Relaxed structures from a DFT study of an O vacancy near the interface of HfO2/SiO2 on Si(001)

They can include metastable forms and reference structures, such as a clean host or a free molecule. Learned potentials proposed many of the starting structures, and made any amorphous part.

A periodic cell (H8Hf66O259Si244, charge -1, net moment 1 μB), relaxed in HSE06:
577
Lattice="10.8885 10.8885 0 -10.8885 10.8885 0 1.0762 -0.3654 37.9438" pbc="T T T"
O -2.563 8.109 0.22
O -8.027 13.61 0.171
O 2.861 13.61 0.169
O -2.563 18.998 0.222
Si -1.418 9.26 0.259
Si -6.85 14.733 0.291
Si 4.038 14.733 0.287
Si -1.418 20.148 0.262
Si 1.602 1.723 0.425
Si 2.012 7.048 0.367
Si -6.778 9.385 0.429
Si 4.112 9.387 0.429
Si 1.601 12.611 0.422
Si 2.011 17.935 0.366
Si -3.682 6.968 0.494
Si -3.681 17.857 0.497
Si -1.705 3.568 0.62
Si -3.377 12.678 0.575
Si 7.512 12.678 0.573
Si -1.706 14.456 0.62
Si 0.25 8.141 1.542
Si 0.25 19.029 1.543
Si -8.055 10.937 1.625
Si 2.834 10.938 1.624
Si 3.03 5.457 1.715
Si -5.249 8.188 1.746
Si 5.64 8.188 1.748
Si -2.4 10.898 1.712
Si 8.488 10.899 1.712
Si -5.21 13.663 1.662
Si 5.678 13.663 1.659
Si 3.031 16.344 1.714
Si -2.576 5.38 1.8
Si -2.575 16.268 1.802
Si 0.106 2.756 1.858
Si 0.106 13.645 1.857
Si -1.097 6.79 2.991
Si -9.358 9.527 2.996
Si 1.531 9.528 2.995
Si -3.85 9.567 3.043
Si 7.038 9.568 3.044
Si -6.612 12.262 2.979
Si 4.276 12.263 2.978
Si -1.097 17.678 2.992
Si 1.564 4.155 3.065
Si -6.545 6.796 3.122
Si 4.343 6.797 3.123
Si 1.564 15.043 3.064
Si -1.103 1.287 3.19
Si -3.962 4.103 3.156
Si -1.102 12.175 3.19
Si -3.961 14.991 3.157
Si -2.538 2.703 4.432
Si 0.215 5.484 4.435
Si -7.975 8.185 4.381
Si -2.48 8.16 4.364
Si 2.913 8.186 4.381
Si -5.255 10.91 4.38
Si 5.633 10.911 4.38
Si -7.958 13.624 4.374
Si -2.537 13.591 4.432
Si 2.931 13.624 4.373
Si 0.216 16.372 4.435
Si -2.48 19.048 4.364
Si -5.245 5.463 4.531
Si -10.63 10.83 4.49
Si 0.259 10.83 4.49
Si -5.245 16.351 4.531
Si -1.155 4.087 5.765
Si 4.253 4.078 5.797
Si -3.83 6.831 5.795
Si 1.569 6.841 5.774
Si -6.602 9.539 5.754
Si -1.151 9.492 5.788
Si 4.287 9.539 5.754
Si -3.906 12.248 5.774
Si 6.983 12.248 5.774
Si -9.281 12.255 5.779
Si 1.607 12.256 5.779
Si -1.154 14.975 5.766
Si 4.252 14.966 5.797
Si -3.83 17.72 5.796
Si 1.569 17.729 5.773
Si -1.151 20.38 5.788
Si 0.213 2.723 7.123
Si 2.91 5.468 7.128
Si -5.227 8.186 7.128
Si 5.662 8.187 7.128
Si -2.525 10.881 7.105
Si 8.363 10.881 7.105
Si -5.251 13.614 7.132
Si 0.214 13.612 7.123
Si 5.637 13.614 7.132
Si 2.909 16.356 7.128
Si -2.496 5.444 7.155
Si 0.207 8.154 7.158
Si -7.936 10.902 7.152
Si 2.953 10.902 7.151
Si -2.496 16.333 7.155
Si 0.207 19.042 7.157
Si -1.173 1.357 8.464
Si -3.89 4.078 8.488
Si 1.56 4.111 8.479
Si -6.595 6.806 8.48
Si -1.146 6.803 8.526
Si 4.295 6.806 8.48
Si -9.318 9.525 8.488
Si -3.862 9.543 8.491
Si 1.571 9.526 8.488
Si 7.027 9.543 8.492
Si -1.173 12.247 8.465
Si -6.576 12.264 8.514
Si 4.313 12.264 8.514
Si -3.889 14.967 8.488
Si 1.559 14.999 8.481
Si -1.145 17.691 8.527
Si 2.951 2.781 9.827
Si -5.243 5.442 9.85
Si -7.938 8.177 9.847
Si 2.952 8.178 9.847
Si 0.168 10.866 9.817
Si 11.056 10.865 9.817
Si -2.54 13.593 9.845
Si 8.347 13.591 9.843
Si 2.951 13.67 9.828
Si 0.208 5.437 9.874
Si 5.647 5.442 9.851
Si -2.524 8.173 9.867
Si 8.365 8.173 9.868
Si -5.195 10.909 9.858
Si 5.693 10.909 9.858
Si 0.208 16.326 9.876
Si 1.559 1.376 11.061
Si 1.559 12.265 11.062
Si -1.205 4.08 11.182
Si -3.904 6.813 11.206
Si 1.584 6.817 11.203
Si 6.986 6.812 11.209
Si -6.535 9.531 11.184
Si 4.354 9.532 11.186
Si -1.205 14.969 11.188
Si 1.583 17.705 11.206
Si 4.314 4.103 11.26
Si -1.185 9.535 11.25
Si 9.704 9.535 11.253
Si -3.864 12.245 11.275
Si 7.024 12.243 11.275
Si 4.313 14.991 11.26
Si 0.171 2.651 12.421
Si -7.923 10.97 12.387
Si 2.965 10.971 12.389
Si 0.173 13.539 12.424
Si -2.555 5.457 12.556
Si 2.962 5.515 12.593
Si -5.211 8.178 12.618
Si 0.218 8.17 12.561
Si 5.68 8.179 12.62
Si -5.214 13.616 12.647
Si 5.673 13.615 12.646
Si -2.556 16.347 12.564
Si 2.962 16.403 12.596
Si 0.217 19.057 12.565
Si -2.56 10.847 12.682
Si 8.328 10.846 12.685
Si 1.528 4.041 13.693
Si -9.224 9.602 13.727
Si 1.664 9.601 13.727
Si 1.53 14.929 13.699
Si -1.163 6.812 13.906
Si -6.615 12.2 13.913
Si -1.107 12.207 13.912
Si 4.274 12.2 13.916
Si 9.78 12.209 13.912
Si -1.162 17.702 13.916
Si -6.64 6.923 14.036
Si 4.248 6.925 14.033
Si -3.884 15.009 14.017
Si 7.008 15.009 14.01
Si -3.888 9.476 14.132
Si 7.002 9.475 14.138
Si 0.039 5.18 15.048
Si 0.556 0.181 15.144
Si 2.617 2.517 15.054
Si 0.555 11.067 15.146
Si 2.618 13.404 15.062
Si 0.04 16.065 15.053
Si -2.171 2.964 15.175
Si -7.613 8.78 15.205
Si 3.274 8.778 15.204
Si -5.792 10.401 15.213
Si 5.095 10.4 15.216
Si -2.17 13.85 15.175
Si -5.04 5.765 15.3
Si 5.843 5.77 15.304
Si -2.65 7.842 15.442
Si 8.239 7.842 15.455
O 1.557 1.392 15.577
O -1.054 4.082 15.638
O 1.556 12.279 15.577
O -1.054 14.968 15.642
O -3.83 6.763 15.744
O 7.059 6.762 15.746
H 0.824 5.809 16.13
H 0.824 16.689 16.14
O 3.042 3.321 16.395
O 3.037 14.2 16.409
O 0.317 10.249 16.545
O -2.717 13.08 16.506
O 8.165 13.088 16.505
O 0.313 21.136 16.54
H -5.51 10.829 16.612
H 5.376 10.828 16.615
O 5.098 5.425 16.707
O 2.493 8.662 16.669
O 5.113 16.287 16.702
O 2.496 19.557 16.672
O -1.972 8.106 16.917
O -1.979 18.987 16.936
Si 1.291 9.373 17.525
Si 1.286 20.261 17.521
O -4.413 14.471 17.847
Si 2.572 3.397 17.943
O 6.466 14.44 17.884
O 1.06 4.015 18.049
O -0.857 5.935 17.968
Si -3.041 13.627 17.997
Si 7.856 13.62 18.005
Si 2.576 14.272 17.961
O -0.855 16.818 17.979
Si 5.306 4.664 18.111
O 1.058 14.882 18.069
Si 5.307 15.541 18.116
Si -1.102 7.523 18.171
O 0.338 8.257 18.197
Si -1.1 18.407 18.187
O 0.34 19.142 18.196
O -1.669 3.501 18.465
O -1.676 14.383 18.476
O 2.619 1.921 18.566
O 3.821 4.21 18.61
Si -0.394 4.521 18.634
O 2.656 12.8 18.59
O 3.818 15.107 18.615
Si -0.396 15.4 18.641
O -8.935 10.281 18.676
O 1.971 10.275 18.675
O -3.479 12.434 18.966
O 7.464 12.411 18.97
O -4.95 5.584 19.274
O 5.934 5.583 19.282
Si 2.067 11.646 19.544
Si -8.865 11.665 19.522
O -1.89 7.773 19.589
O -1.868 18.665 19.614
O 0.509 1.251 19.886
O 0.559 12.142 19.904
O -4.258 10.106 19.966
O 6.605 10.148 20.041
O -0.168 4.756 20.199
Si -3.385 11.461 20.241
O -0.182 15.644 20.207
Si 7.475 11.512 20.305
O -1.789 11.177 20.395
O 9.059 11.192 20.529
Si -4.486 5.226 20.789
Si -4.518 16.132 20.807
O -7.993 11.509 20.861
O 2.929 11.457 20.881
O -3.044 4.571 21.043
Si -0.532 11.929 21.048
Si -0.53 1.054 21.086
O -3.076 15.481 21.091
Si -1.684 8.022 21.185
Si -1.69 18.912 21.215
Hf -4.899 8.832 21.313
Hf 5.972 8.894 21.395
O -5.612 15.096 21.441
O 5.312 15.093 21.442
O -4.487 6.707 21.468
O 6.36 6.722 21.489
O -0.491 8.957 21.526
O -3.824 12.114 21.64
O -0.51 19.857 21.582
O 3.258 5.805 21.684
O 6.979 12.218 21.653
O 3.248 16.634 21.711
Hf -1.169 4.498 21.827
O -6.743 8.232 21.828
Hf -1.18 15.374 21.829
O -0.849 2.45 21.917
O 4.131 8.282 21.893
O -0.874 13.325 21.872
O -1.569 6.616 22.038
O -3.015 8.613 22.016
O 7.861 8.598 22.038
O -1.567 17.497 22.059
O 2.859 3.184 22.17
Si 3.887 4.41 22.204
O 1.542 7.71 22.176
O 2.957 14.001 22.222
Si 3.94 15.264 22.238
O 1.563 18.602 22.156
O 0.056 11.163 22.347
O 0.143 0.301 22.352
Si 3.012 7.229 22.395
Si 3.025 18.088 22.367
O -5.508 10.305 22.579
O 5.251 10.422 22.612
Hf 3.189 11.88 22.814
Hf -7.748 11.956 22.774
Hf 0.661 9.243 23.129
O 0.395 15.69 23.138
Hf 0.703 20.141 23.124
O 0.4 4.834 23.152
Hf -3.297 6.697 23.305
O -8.292 9.985 23.273
O 2.53 9.952 23.339
Hf -3.308 17.559 23.31
Hf -4.314 11.77 23.534
Hf 6.532 11.87 23.57
O -5.999 12.862 23.586
O 1.602 1.846 23.728
O 1.574 12.705 23.686
O -4.428 5.114 23.806
O -4.418 15.94 23.826
O 3.841 4.635 23.858
O -2.041 4.892 23.887
Hf -0.455 12.451 23.943
O 3.866 15.505 23.887
O -2.032 15.775 23.93
Hf -0.446 1.553 23.982
O -5.002 7.683 24.009
O 5.879 7.655 24.012
O -2.493 12.909 23.996
O 3.365 18.135 24.038
O 3.35 7.242 24.065
Hf -6.453 9.238 24.138
O 8.455 12.853 24.068
Hf 1.847 3.856 24.186
Hf 4.43 9.254 24.166
Hf 1.865 14.704 24.165
Hf -0.476 6.032 24.74
O 0.548 7.835 24.665
O -0.273 10.635 24.742
O 10.686 10.612 24.745
Hf -0.453 16.93 24.72
O 0.574 18.731 24.655
O -2.159 7.457 24.788
O -2.162 18.341 24.776
O -4.662 10.191 24.892
O 6.191 10.161 24.901
Hf 7.44 14.487 24.899
Hf 5.042 5.963 24.986
O 3.732 11.272 25.015
Hf -3.392 14.531 25.012
Hf 5.053 16.874 24.993
O -7.171 11.239 25.073
O 0.132 3.096 25.269
O 0.119 13.975 25.252
O 1.384 16.387 25.44
O 1.373 5.508 25.468
O -4.313 12.598 25.535
O 6.572 12.515 25.652
Hf -6.351 13.108 25.719
Hf 4.575 13.149 25.689
O 2.718 3.032 25.907
O 2.704 13.901 25.887
O -5.305 14.929 25.929
O 5.581 14.965 25.936
Hf 2.145 7.348 26.007
O -7.18 8.793 26.029
Hf 2.152 18.215 26.012
O 3.7 8.813 26.055
O -4.217 6.341 26.343
O 6.694 6.294 26.325
O 3.756 6.06 26.509
O -2.282 9.779 26.532
O 8.617 9.774 26.508
O 3.747 16.944 26.51
O -1.118 6.002 26.612
O -1.091 16.903 26.598
Hf 6.83 10.666 26.736
Hf -2.592 7.596 26.789
Hf 8.299 7.607 26.775
Hf 10.528 10.432 26.787
Hf -0.364 10.452 26.787
Hf -4.059 10.67 26.757
O 1.465 0.792 26.871
O -2.959 3.724 26.889
O 1.261 9.139 26.87
Hf -7.867 10.489 26.917
Hf 3.031 10.526 26.905
O 1.446 11.684 26.852
O -2.904 14.665 26.91
O 1.288 20.023 26.88
O -0.953 1.461 27.034
O -0.963 12.37 27.045
Hf 0.938 13.623 27.144
Hf 0.931 2.729 27.169
O -6.193 11.805 27.355
O 4.664 11.797 27.358
O 6.527 8.817 27.568
O -4.397 8.863 27.575
Hf -4.374 4.907 27.851
Hf -4.383 15.828 27.891
O -0.922 7.935 28.033
O -0.907 18.842 28.013
O 1.941 6.924 28.067
O 1.926 17.793 28.067
O -0.523 3.919 28.203
O -3.626 12.048 28.188
O 7.254 11.995 28.24
O -0.501 14.823 28.204
O 2.229 3.817 28.327
Hf 8.83 13.394 28.33
O 2.238 14.685 28.32
Hf -2.015 13.412 28.379
Hf 3.375 5.495 28.486
O -2.872 6.176 28.539
O -5.982 14.579 28.46
O 4.9 14.588 28.468
Hf 3.386 16.369 28.487
O -2.857 17.073 28.54
Hf -0.945 5.863 28.749
Hf -0.925 16.77 28.728
O 5.218 6.411 28.847
O -5.686 6.422 28.852
O -8.104 9.724 28.877
O 2.752 9.744 28.857
O -0.28 10.34 28.873
O 10.627 10.342 28.872
Hf 0.825 8.524 28.966
Hf 0.838 19.415 28.976
Hf -5.295 12.781 29.204
Hf 5.577 12.772 29.187
O 0.935 1.886 29.364
Hf -5.129 8.342 29.39
Hf 5.771 8.355 29.384
O 0.917 12.769 29.369
O -3.596 14.371 29.413
O 7.283 14.364 29.404
O -5.488 10.514 29.669
O 5.378 10.481 29.651
O -7.162 12.417 29.907
O 3.72 12.403 29.915
O 0.176 6.948 30.116
O 0.167 17.847 30.115
Hf 2.361 2.995 30.203
O 9.268 12.783 30.248
Hf 2.354 13.874 30.199
O -1.627 12.773 30.27
O 2.908 5.127 30.381
O -3.516 8.227 30.376
O 7.374 8.23 30.385
O 2.885 16.012 30.375
Hf -7.284 10.387 30.529
Hf 3.582 10.367 30.516
Hf -0.001 11.388 30.578
Hf 10.881 11.404 30.569
O -1.35 4.66 30.776
O -1.347 15.538 30.773
O -6.469 8.506 30.911
O 4.398 8.485 30.894
O 0.919 9.371 30.878
O 0.914 20.262 30.884
O 5.852 13.379 31.243
O -5.034 13.395 31.253
Hf -2.961 14.142 31.394
Hf 7.924 14.134 31.37
O 1.941 0.862 31.614
O 1.936 11.744 31.617
O 1.069 3.708 31.663
O 1.07 14.586 31.672
Si -3.173 8.422 31.938
Si 7.716 8.426 31.946
Si -0.303 4.507 31.983
Si -0.299 15.392 31.98
O 3.513 3.404 32.07
O -3.811 4.924 32.094
Hf 0.277 7.874 32.127
O 3.518 14.294 32.059
O -3.809 15.822 32.102
Hf 0.275 18.767 32.13
O -1.712 7.866 32.194
O -1.714 18.756 32.205
O 2.401 7.227 32.266
O -3.422 9.965 32.328
O 7.467 9.969 32.331
O -1.007 10.993 32.279
O 9.882 10.999 32.273
O 2.405 18.116 32.262
Hf 2.522 16.089 32.45
Hf 2.519 5.204 32.454
Si -6.06 13.497 32.517
Si 4.83 13.494 32.51
O 0.357 5.827 32.623
O -3.064 12.612 32.642
O 7.828 12.617 32.634
O 0.359 16.715 32.615
O -7.675 9.854 32.713
O 3.217 9.852 32.708
O -4.368 7.598 32.763
O 6.516 7.605 32.769
Si -2.473 11.149 32.926
Si 8.418 11.155 32.923
O -6.643 12.023 32.894
O 4.243 12.026 32.901
O 4.741 5.967 32.955
Hf -6.824 7.968 32.957
Hf 4.065 7.969 32.951
Si -8.151 11.374 32.998
Si 2.741 11.372 32.998
O 4.741 16.856 32.952
O -1.083 3.598 33.107
Si -4.499 5.948 33.095
Si 6.387 5.956 33.103
O -1.091 14.489 33.105
O 0.299 8.715 33.932
O -5.46 14.201 33.861
O 5.428 14.201 33.855
O 0.302 19.604 33.936
O 1.921 0.79 34.323
O 1.922 11.674 34.322
O 2.449 5.22 34.42
O 2.447 16.109 34.418
O -3.693 5.847 34.514
O 8.275 10.972 34.549
O -3.695 16.741 34.52
O -2.619 10.966 34.552
Si -0.888 3.443 34.757
O 3.429 7.637 34.819
Si -0.89 14.33 34.755
O 3.427 18.524 34.823
O 0.633 2.888 35.122
O 0.63 13.774 35.117
O -1.253 4.91 35.319
O -1.62 7.459 35.26
O -2.079 13.396 35.282
O 8.811 13.399 35.285
O -1.255 15.796 35.318
O -1.62 18.348 35.264
O 3.493 2.525 35.359
Si 2.458 6.473 35.433
Si -0.127 8.136 35.361
O 3.491 13.414 35.357
Si -5.773 13.677 35.384
Si 5.114 13.678 35.377
Si 2.456 17.359 35.434
Si -0.126 19.024 35.365
Si 1.962 1.949 35.462
Si -2.401 6.061 35.483
O -4.678 12.463 35.528
O 6.212 12.465 35.525
Si 1.962 12.835 35.458
Si -2.401 16.95 35.486
Si -3.066 12.136 35.565
Si 7.823 12.139 35.564
O 0.952 6.996 35.736
O 0.951 17.882 35.739
O -0.085 9.213 36.613
O -5.451 14.675 36.636
O 5.436 14.675 36.632
O -0.083 20.101 36.615
O 1.878 1.246 36.921
O 2.88 5.906 36.902
O 1.877 12.135 36.919
O 2.879 16.791 36.902
O -3.03 6.005 36.981
O -3.028 16.891 36.985
O -2.738 11.677 37.071
O 8.15 11.678 37.07
H -0.145 3.632 37.24
H -5.055 9.595 37.163
H 5.835 9.596 37.164
H -0.147 14.52 37.238
O -6.788 7.892 37.904
O 4.102 7.893 37.905
